Relaxed structures from a DFT study of Pt on Si's site at the Frank partial of interstitial type in Si (Fd-3m)

They can include metastable forms and reference structures, such as a clean host or a free molecule. Learned potentials proposed many of the starting structures, and made any amorphous part.

The defect in the dipole's cell (PtSi623, charge +2), relaxed in r2SCAN:
624
Lattice="20.0514 -20.3168 -0.0005 20.2121 20.3168 -0.0013 0 0 15.3992" pbc="T T T"
Si 25.356 -12.402 0.017
Si 25.371 -10.059 0.045
Si 18.654 -9.755 0.019
Si 14.127 -9.149 0.01
Si 20.904 -9.01 0.033
Si 14.148 -6.76 0.044
Si 23.345 5.914 0.047
Si 25.573 6.802 0.026
Si 18.804 9.017 0.03
Si 21.051 9.77 0.01
Si 14.324 10.048 0.05
Si 14.327 12.395 0.019
Si 27.66 -9.542 0.081
Si 27.656 -7.162 0.084
Si 20.937 -6.656 0.064
Si 29.922 -6.591 0.081
Si 23.219 -5.973 0.074
Si 16.384 -5.891 0.062
Si 29.944 -4.205 0.09
Si 23.278 -3.593 0.1
Si 16.403 -3.512 0.107
Si 25.581 -2.913 0.104
Si 11.811 -2.809 0.117
Si 18.685 -2.735 0.108
Si 25.674 -0.488 0.137
Si 21.065 2.75 0.102
Si 27.888 2.939 0.078
Si 23.343 3.531 0.086
Si 16.468 3.599 0.122
Si 16.505 5.975 0.086
Si 9.778 6.549 0.12
Si 18.785 6.665 0.063
Si 12.047 7.127 0.104
Si 12.039 9.509 0.083
Si 18.75 -0.364 0.17
Si 21.035 0.378 0.157
Si 27.915 0.482 0.225
Si 14.179 2.89 0.154
Si 9.761 4.151 0.17
Si 14.193 0.471 0.268
Si 11.926 -0.295 0.423
Si 8.286 -1.337 1.472
Si 5.997 -1.136 1.6
Si 31.363 1.456 1.581
Si 33.601 -1.109 1.698
Si 5.942 1.127 1.665
Si 33.631 1.164 1.722
Si 3.828 1.953 1.75
Si 22.054 18.351 1.741
Si 19.707 -19.147 1.771
Si 6.381 -4.759 1.843
Si 8.502 -3.631 1.842
Si 35.733 -1.939 1.776
Si 37.766 1.978 1.762
Si 22.118 16.009 1.839
Si 19.9 19.157 1.767
Si 24.111 -16.063 1.879
Si 17.546 -15.994 1.857
Si 19.745 -15.205 1.869
Si 26.44 -13.257 1.941
Si 13.098 -13.161 1.885
Si 19.751 -12.872 1.905
Si 15.278 -12.206 1.901
Si 21.987 -12.147 1.921
Si 15.288 -9.852 1.932
Si 10.816 -9.554 1.9
Si 17.516 -9.004 1.947
Si 10.865 -7.175 1.893
Si 33.31 -4.733 1.9
Si 35.604 -4.251 1.879
Si 31.209 3.748 1.875
Si 6.359 4.734 1.902
Si 33.32 4.836 1.859
Si 28.847 7.249 1.899
Si 22.201 9.032 1.937
Si 28.893 9.624 1.898
Si 24.426 9.897 1.919
Si 17.701 12.151 1.917
Si 24.43 12.253 1.886
Si 19.936 12.881 1.896
Si 26.612 13.232 1.868
Si 13.245 13.253 1.945
Si 19.924 15.213 1.859
Si 28.741 -10.454 2.012
Si 22.015 -9.811 1.955
Si 24.291 -9.188 1.972
Si 30.996 -7.509 2.006
Si 24.322 -6.824 1.996
Si 17.538 -6.643 1.982
Si 26.605 -6.217 2.01
Si 12.99 -6.021 1.972
Si 19.803 -5.873 1.992
Si 26.666 -3.812 2.026
Si 12.981 -3.587 2.032
Si 19.846 -3.509 2.025
Si 28.952 -3.194 2.046
Si 22.143 -2.783 2.028
Si 15.246 -2.732 2.039
Si 29.165 -0.759 2.02
Si 17.617 2.797 2.048
Si 24.516 2.753 2.01
Si 19.906 3.527 2.023
Si 26.749 3.662 2.012
Si 19.93 5.891 1.989
Si 26.731 6.089 1.963
Si 13.114 6.197 2.033
Si 22.191 6.669 1.969
Si 15.396 6.819 2.008
Si 8.697 7.483 2.03
Si 15.413 9.184 1.976
Si 17.688 9.814 1.953
Si 10.958 10.428 2.009
Si 22.23 -0.409 2.063
Si 24.543 0.348 2.07
Si 17.602 0.421 2.1
Si 10.797 3.148 2.13
Si 13.08 3.791 2.07
Si 15.329 -0.339 2.163
Si 10.879 0.712 2.425
Si 8.818 -0.07 3.336
Si 5.012 -1.921 3.547
Si 30.917 0.26 3.506
Si 7.14 1.592 3.586
Si 34.644 1.958 3.628
Si 20.729 -18.345 3.7
Si 32.481 -1.558 3.671
Si 2.851 -1.159 3.657
Si 36.785 -1.143 3.685
Si 2.819 1.156 3.675
Si 36.79 1.175 3.698
Si 18.879 18.352 3.693
Si 20.82 -16.001 3.79
Si 23.041 -15.267 3.806
Si 16.464 -15.218 3.79
Si 23.076 -12.952 3.843
Si 16.436 -12.894 3.824
Si 18.649 -12.092 3.835
Si 11.967 -10.203 3.828
Si 9.713 -6.528 3.808
Si 5.175 -4.211 3.759
Si 9.732 -4.137 3.791
Si 32.252 -3.866 3.83
Si 7.44 3.877 3.824
Si 29.995 4.24 3.811
Si 34.504 4.256 3.78
Si 29.996 6.616 3.823
Si 32.136 7.752 3.813
Si 27.742 10.27 3.823
Si 21.05 12.111 3.824
Si 27.787 12.635 3.8
Si 23.261 12.925 3.807
Si 16.61 12.952 3.84
Si 23.217 15.247 3.769
Si 16.63 15.269 3.803
Si 18.847 16.008 3.78
Si 25.358 -12.398 3.866
Si 25.376 -10.054 3.895
Si 18.66 -9.749 3.869
Si 27.663 -9.531 3.932
Si 14.13 -9.147 3.86
Si 20.909 -9.004 3.882
Si 27.661 -7.148 3.938
Si 14.149 -6.758 3.894
Si 20.943 -6.651 3.913
Si 29.926 -6.574 3.946
Si 23.226 -5.966 3.923
Si 16.387 -5.889 3.91
Si 23.288 -3.586 3.948
Si 21.069 2.75 3.946
Si 27.968 2.882 3.917
Si 23.347 3.528 3.928
Si 23.346 5.913 3.894
Si 16.506 5.975 3.934
Si 18.785 6.665 3.912
Si 25.57 6.81 3.882
Si 18.804 9.017 3.879
Si 25.583 9.199 3.85
Si 12.039 9.511 3.932
Si 21.052 9.77 3.859
Si 14.325 10.045 3.899
Si 14.331 12.391 3.866
Si 29.945 -4.176 3.975
Si 16.405 -3.51 3.955
Si 25.59 -2.892 3.954
Si 11.81 -2.808 3.967
Si 18.69 -2.733 3.953
Si 25.725 -0.473 3.992
Si 18.765 -0.363 4.006
Si 21.06 0.377 3.982
Si 14.179 2.889 4.003
Si 16.468 3.599 3.97
Si 9.759 4.151 4.021
Si 9.778 6.549 3.97
Si 12.046 7.128 3.953
Si 28.082 0.348 4.08
Si 14.192 0.47 4.115
Si 11.926 -0.296 4.271
Si 8.28 -1.337 5.324
Si 5.989 -1.136 5.453
Si 5.933 1.127 5.518
Si 33.685 1.168 5.542
Si 31.403 1.428 5.504
Si 19.726 -19.147 5.632
Si 35.814 -1.947 5.623
Si 33.707 -1.099 5.587
Si 3.817 1.951 5.606
Si 37.795 1.982 5.63
Si 22.051 18.351 5.591
Si 19.897 19.157 5.618
Si 24.109 -16.065 5.729
Si 17.553 -15.99 5.71
Si 19.75 -15.202 5.72
Si 13.093 -13.172 5.739
Si 10.865 -7.177 5.743
Si 6.379 -4.757 5.695
Si 35.619 -4.252 5.729
Si 8.501 -3.631 5.693
Si 31.2 3.73 5.731
Si 33.324 4.821 5.72
Si 24.428 12.256 5.738
Si 19.936 12.882 5.746
Si 26.611 13.233 5.722
Si 19.925 15.214 5.709
Si 22.119 16.01 5.689
Si 26.44 -13.257 5.79
Si 19.755 -12.87 5.756
Si 15.276 -12.213 5.753
Si 21.99 -12.145 5.771
Si 15.286 -9.857 5.783
Si 22.016 -9.809 5.805
Si 10.816 -9.556 5.751
Si 24.292 -9.185 5.821
Si 17.515 -9.007 5.797
Si 24.319 -6.82 5.847
Si 17.536 -6.646 5.831
Si 12.99 -6.021 5.822
Si 19.801 -5.874 5.84
Si 33.326 -4.736 5.754
Si 26.765 3.617 5.843
Si 6.357 4.734 5.751
Si 19.93 5.89 5.837
Si 26.736 6.061 5.801
Si 22.191 6.667 5.817
Si 28.842 7.246 5.753
Si 22.201 9.031 5.786
Si 15.414 9.182 5.825
Si 28.891 9.623 5.75
Si 17.689 9.814 5.802
Si 24.424 9.9 5.772
Si 17.702 12.151 5.767
Si 13.252 13.251 5.79
Si 28.742 -10.451 5.861
Si 31.002 -7.507 5.86
Si 26.601 -6.208 5.864
Si 26.649 -3.799 5.886
Si 12.982 -3.588 5.881
Si 19.844 -3.51 5.872
Si 28.926 -3.158 5.928
Si 22.139 -2.784 5.873
Si 15.246 -2.733 5.886
Si 22.221 -0.409 5.898
Si 17.607 0.42 5.939
Si 24.523 0.351 5.908
Si 17.617 2.796 5.894
Si 24.514 2.751 5.852
Si 19.906 3.525 5.868
Si 13.08 3.79 5.918
Si 13.115 6.196 5.88
Si 15.397 6.818 5.857
Si 8.696 7.485 5.879
Si 10.96 10.429 5.859
Si 15.332 -0.339 6.007
Si 10.797 3.147 5.979
Si 28.889 -0.709 6.186
Si 10.881 0.711 6.273
Si 8.82 -0.07 7.184
Si 30.852 0.077 7.301
Si 5.003 -1.919 7.401
Si 7.142 1.592 7.433
Si 32.528 -1.582 7.512
Si 2.839 -1.159 7.514
Si 2.812 1.155 7.538
Si 36.784 1.174 7.549
Si 34.634 1.954 7.493
Si 20.721 -18.347 7.571
Si 20.818 -16.003 7.643
Si 16.467 -15.222 7.643
Si 5.172 -4.209 7.61
Si 9.733 -4.138 7.641
Si 36.802 -1.142 7.556
Si 34.508 4.251 7.641
Si 23.215 15.25 7.621
Si 18.85 16.009 7.633
Si 18.891 18.353 7.555
Si 23.039 -15.268 7.657
Si 23.075 -12.953 7.694
Si 16.434 -12.899 7.675
Si 25.357 -12.399 7.716
Si 18.646 -12.095 7.685
Si 11.963 -10.213 7.679
Si 25.374 -10.055 7.745
Si 18.655 -9.754 7.719
Si 14.126 -9.153 7.71
Si 20.904 -9.009 7.732
Si 14.147 -6.762 7.743
Si 9.714 -6.529 7.658
Si 32.253 -3.878 7.677
Si 7.44 3.877 7.672
Si 29.963 4.204 7.666
Si 23.345 5.91 7.742
Si 29.988 6.592 7.671
Si 25.575 6.793 7.725
Si 32.127 7.739 7.665
Si 18.803 9.017 7.729
Si 25.586 9.188 7.695
Si 21.051 9.77 7.708
Si 14.326 10.045 7.748
Si 27.743 10.265 7.676
Si 21.048 12.112 7.675
Si 14.334 12.392 7.716
Si 27.788 12.631 7.651
Si 23.258 12.929 7.658
Si 16.613 12.952 7.692
Si 16.635 15.268 7.657
Si 27.662 -9.532 7.781
Si 27.659 -7.148 7.787
Si 20.933 -6.657 7.763
Si 29.924 -6.571 7.794
Si 23.213 -5.973 7.774
Si 16.383 -5.892 7.76
Si 29.941 -4.171 7.827
Si 23.263 -3.596 7.801
Si 16.402 -3.513 7.803
Si 25.549 -2.89 7.814
Si 11.812 -2.809 7.817
Si 18.684 -2.736 7.801
Si 18.755 -0.365 7.849
Si 21.042 0.376 7.823
Si 21.064 2.749 7.792
Si 27.911 2.841 7.788
Si 23.342 3.526 7.774
Si 16.469 3.597 7.818
Si 16.506 5.974 7.783
Si 9.778 6.548 7.818
Si 18.785 6.664 7.761
Si 12.047 7.125 7.801
Si 12.041 9.507 7.779
Si 25.558 -0.466 7.902
Si 14.18 2.889 7.851
Si 9.76 4.15 7.869
Si 27.812 0.311 8.027
Si 14.197 0.47 7.962
Si 11.93 -0.297 8.119
Si 8.283 -1.337 9.17
Si 5.993 -1.136 9.3
Si 31.344 1.361 9.291
Si 5.942 1.127 9.367
Si 33.629 1.159 9.389
Si 19.69 -19.146 9.497
Si 6.38 -4.757 9.543
Si 8.502 -3.631 9.542
Si 35.802 -1.944 9.488
Si 33.694 -1.105 9.455
Si 3.828 1.952 9.455
Si 37.745 1.974 9.507
Si 22.117 16.012 9.542
Si 22.04 18.353 9.453
Si 19.883 19.158 9.49
Si 24.111 -16.063 9.579
Si 17.545 -15.997 9.567
Si 19.743 -15.208 9.573
Si 26.44 -13.258 9.639
Si 13.084 -13.191 9.589
Si 19.748 -12.875 9.608
Si 15.267 -12.223 9.603
Si 21.985 -12.15 9.621
Si 15.28 -9.866 9.633
Si 10.814 -9.562 9.601
Si 17.508 -9.014 9.647
Si 10.865 -7.181 9.593
Si 33.323 -4.741 9.605
Si 35.616 -4.252 9.58
Si 31.185 3.674 9.564
Si 6.359 4.733 9.601
Si 33.304 4.797 9.57
Si 28.843 7.227 9.606
Si 22.2 9.03 9.634
Si 28.892 9.609 9.601
Si 24.424 9.897 9.615
Si 17.702 12.151 9.62
Si 24.428 12.254 9.584
Si 19.935 12.883 9.598
Si 13.252 13.247 9.641
Si 26.61 13.234 9.569
Si 19.924 15.216 9.564
Si 28.741 -10.455 9.708
Si 22.01 -9.814 9.654
Si 24.286 -9.192 9.67
Si 31.002 -7.519 9.7
Si 24.309 -6.829 9.696
Si 17.529 -6.653 9.681
Si 26.59 -6.217 9.712
Si 12.99 -6.024 9.671
Si 19.791 -5.882 9.691
Si 26.627 -3.81 9.73
Si 12.982 -3.589 9.731
Si 19.828 -3.518 9.724
Si 22.114 -2.791 9.727
Si 15.247 -2.734 9.737
Si 24.482 2.748 9.712
Si 17.616 2.795 9.744
Si 19.905 3.524 9.718
Si 26.735 3.616 9.704
Si 19.929 5.889 9.687
Si 26.726 6.056 9.656
Si 13.116 6.195 9.73
Si 22.19 6.666 9.666
Si 15.397 6.818 9.706
Si 8.697 7.481 9.727
Si 15.414 9.183 9.675
Si 17.689 9.813 9.653
Si 10.961 10.42 9.704
Si 28.902 -3.167 9.771
Si 22.143 -0.414 9.77
Si 24.401 0.349 9.791
Si 17.608 0.419 9.791
Si 10.798 3.147 9.828
Si 13.082 3.789 9.768
Si 15.334 -0.34 9.857
Si 28.829 -0.723 10.021
Si 10.884 0.711 10.121
Si 8.825 -0.072 11.032
Si 5.011 -1.921 11.249
Si 30.78 0.094 11.172
Si 7.149 1.591 11.283
Si 20.728 -18.347 11.412
Si 32.468 -1.572 11.365
Si 2.85 -1.159 11.363
Si 36.753 -1.146 11.439
Si 2.819 1.155 11.382
Si 36.695 1.172 11.423
Si 34.513 1.92 11.387
Si 18.855 18.357 11.423
Si 20.82 -16.003 11.493
Si 23.041 -15.269 11.507
Si 16.445 -15.236 11.494
Si 23.073 -12.954 11.543
Si 16.421 -12.911 11.526
Si 18.636 -12.104 11.535
Si 11.963 -10.218 11.528
Si 9.713 -6.528 11.506
Si 5.174 -4.21 11.46
Si 9.734 -4.137 11.489
Si 32.243 -3.878 11.522
Si 7.442 3.878 11.522
Si 29.969 4.162 11.514
Si 34.482 4.227 11.497
Si 29.996 6.564 11.52
Si 32.124 7.731 11.515
Si 25.582 9.196 11.542
Si 27.741 10.268 11.519
Si 21.049 12.111 11.524
Si 27.787 12.633 11.497
Si 23.26 12.925 11.506
Si 16.609 12.953 11.544
Si 23.217 15.247 11.47
Si 16.629 15.271 11.51
Si 18.843 16.011 11.485
Si 25.356 -12.403 11.565
Si 25.37 -10.06 11.594
Si 18.648 -9.762 11.569
Si 27.659 -9.542 11.628
Si 14.124 -9.156 11.56
Si 20.897 -9.017 11.582
Si 27.653 -7.162 11.631
Si 14.146 -6.764 11.593
Si 20.924 -6.666 11.612
Si 29.923 -6.601 11.632
Si 23.202 -5.985 11.623
Si 16.382 -5.894 11.611
Si 29.933 -4.213 11.644
Si 23.246 -3.609 11.649
Si 21.054 2.75 11.649
Si 27.898 2.826 11.633
Si 23.329 3.532 11.632
Si 23.339 5.915 11.596
Si 16.506 5.974 11.634
Si 18.786 6.664 11.612
Si 25.565 6.806 11.571
Si 18.804 9.016 11.579
Si 12.041 9.506 11.629
Si 21.052 9.768 11.559
Si 14.326 10.045 11.599
Si 14.33 12.392 11.57
Si 16.4 -3.515 11.656
Si 25.528 -2.911 11.66
Si 11.812 -2.809 11.666
Si 18.681 -2.737 11.656
Si 25.5 -0.49 11.734
Si 18.74 -0.366 11.716
Si 21.019 0.377 11.701
Si 14.181 2.889 11.702
Si 16.47 3.598 11.67
Si 9.761 4.15 11.719
Si 9.778 6.548 11.668
Si 12.048 7.124 11.651
Si 27.737 0.283 11.832
Si 14.198 0.47 11.814
Si 11.931 -0.295 11.97
Si 8.287 -1.338 13.02
Si 5.998 -1.136 13.149
Si 5.944 1.127 13.215
Si 19.7 -19.148 13.331
Si 33.456 1.134 13.284
Si 31.126 1.243 13.343
Si 3.831 1.953 13.301
Si 37.757 1.973 13.33
Si 22.049 18.35 13.297
Si 19.895 19.156 13.331
Si 24.112 -16.063 13.429
Si 17.545 -15.999 13.411
Si 19.742 -15.209 13.42
Si 13.075 -13.202 13.44
Si 10.814 -9.557 13.447
Si 10.865 -7.177 13.441
Si 6.381 -4.759 13.393
Si 35.602 -4.251 13.43
Si 8.503 -3.632 13.391
Si 35.704 -1.934 13.36
Si 33.56 -1.132 13.364
Si 31.163 3.611 13.429
Si 33.274 4.781 13.419
Si 28.845 7.237 13.441
Si 28.892 9.616 13.442
Si 24.429 12.254 13.435
Si 19.936 12.881 13.446
Si 26.612 13.232 13.418
Si 19.922 15.214 13.412
Si 22.117 16.009 13.39
Si 26.439 -13.258 13.49
Si 19.746 -12.877 13.456
Si 15.259 -12.228 13.452
Si 21.982 -12.154 13.471
Si 15.278 -9.869 13.483
Si 22.005 -9.82 13.504
Si 24.28 -9.202 13.521
Si 17.507 -9.015 13.497
Si 24.3 -6.843 13.544
Si 17.53 -6.653 13.532
Si 12.99 -6.022 13.521
Si 19.794 -5.881 13.543
Si 33.31 -4.732 13.458
Si 26.728 3.647 13.531
Si 6.36 4.733 13.451
Si 19.929 5.891 13.54
Si 26.726 6.077 13.495
Si 22.189 6.668 13.52
Si 22.201 9.031 13.487
Si 15.413 9.183 13.526
Si 17.689 9.813 13.503
Si 24.425 9.897 13.467
Si 17.701 12.151 13.469
Si 13.245 13.253 13.493
Si 28.74 -10.456 13.559
Si 30.998 -7.522 13.552
Si 26.579 -6.247 13.559
Si 26.611 -3.853 13.565
Si 12.981 -3.588 13.582
Si 19.834 -3.517 13.577
Si 28.884 -3.237 13.57
Si 22.124 -2.79 13.583
Si 15.245 -2.733 13.589
Si 22.165 -0.413 13.635
Si 17.615 2.796 13.598
Si 24.488 2.752 13.56
Si 19.904 3.526 13.575
Si 13.082 3.79 13.619
Si 13.116 6.197 13.581
Si 15.397 6.818 13.557
Si 8.697 7.48 13.578
Si 10.96 10.418 13.555
Si 28.843 -0.82 13.671
Si 15.328 -0.339 13.714
Si 24.438 0.349 13.652
Si 17.6 0.421 13.653
Si 10.798 3.148 13.678
Si 10.884 0.712 13.972
Si 8.824 -0.071 14.883
Si 5.015 -1.921 15.096
Si 7.148 1.592 15.133
Si 32.237 -1.507 15.249
Si 2.854 -1.159 15.207
Si 2.821 1.155 15.226
Si 36.725 1.168 15.239
Si 34.555 1.929 15.174
Si 20.731 -18.345 15.251
Si 20.819 -16.002 15.34
Si 16.451 -15.23 15.337
Si 5.175 -4.211 15.308
Si 9.733 -4.138 15.34
Si 36.767 -1.15 15.259
Pt 30.353 0.041 15.294
Si 34.49 4.234 15.328
Si 27.789 12.63 15.347
Si 23.217 15.246 15.319
Si 18.842 16.007 15.332
Si 18.866 18.352 15.255
Si 23.041 -15.268 15.356
Si 23.074 -12.953 15.393
Si 16.427 -12.904 15.372
Si 18.641 -12.099 15.383
Si 11.965 -10.205 15.376
Si 9.714 -6.529 15.356
Si 32.255 -3.84 15.376
Si 7.442 3.878 15.373
Si 29.975 4.228 15.358
Si 29.994 6.606 15.365
Si 32.127 7.75 15.362
Si 25.585 9.194 15.395
Si 27.744 10.265 15.368
Si 21.049 12.111 15.374
Si 23.261 12.925 15.356
Si 16.608 12.954 15.392
Si 16.624 15.271 15.356
